Relaxed structures: Hf3Sb2S3

Films of Hf3Sb2S3 with (10-10) faces were cut to different thicknesses. Each has the bulk's composition, and bare surfaces. Indices refer to the conventional cell of the ordered crystal (P-62m). The in-plane lattice was held at the bulk's, and all atoms relaxed.

The (10-10) surface of Hf3Sb2S3 (P-62m), 6.3 Å film, relaxed in PBEsol (VASP):
8
Lattice="3.9366 0 0 0 7.2108 0 0 0 17.862" pbc="T T F"
Hf 1.968 2.183 6.707
Sb 0 0.095 6.79
S 1.968 4.482 7.185
S 1.968 1.766 8.931
Hf 1.968 6.346 8.931
S 1.968 4.482 10.677
Sb 0 0.095 11.072
Hf 1.968 2.183 11.154

The (10-10) surface of Hf3Sb2S3 (P-62m), 12.5 Å film, relaxed in PBEsol (VASP):
16
Lattice="3.9366 0 0 0 7.2108 0 0 0 24.1127" pbc="T T F"
Sb 0 0.116 6.578
Hf 1.968 2.138 6.894
S 1.968 4.489 7.049
Hf 1.968 6.355 8.699
S 1.968 1.719 9.137
S 1.968 4.518 10.426
Sb 0 0.042 10.893
Hf 1.968 2.255 11.544
Hf 1.968 5.86 12.569
Sb 0 3.648 13.22
S 1.968 0.913 13.687
S 1.968 5.324 14.976
Hf 1.968 2.75 15.414
S 1.968 0.884 17.064
Hf 1.968 5.744 17.219
Sb 0 3.721 17.535

The (10-10) surface of Hf3Sb2S3 (P-62m), 18.8 Å film, relaxed in PBEsol (VASP):
24
Lattice="3.9366 0 0 0 7.2108 0 0 0 30.3634" pbc="T T F"
Sb 0 0.101 6.55
Hf 1.968 2.124 6.862
S 1.968 4.473 7.064
Hf 1.968 6.347 8.702
S 1.968 1.704 9.106
S 1.968 4.55 10.466
Sb 0 7.208 10.917
Hf 1.968 2.246 11.479
Hf 1.968 5.834 12.704
Sb 0 3.653 13.124
S 1.968 0.919 13.616
Hf 1.968 2.824 15.182
S 1.968 5.385 15.182
S 1.968 0.919 16.747
Sb 0 3.653 17.239
Hf 1.968 5.834 17.66
Hf 1.968 2.246 18.885
Sb 0 7.208 19.446
S 1.968 4.55 19.898
S 1.968 1.704 21.257
Hf 1.968 6.347 21.662
S 1.968 4.473 23.299
Hf 1.968 2.124 23.501
Sb 0 0.101 23.814
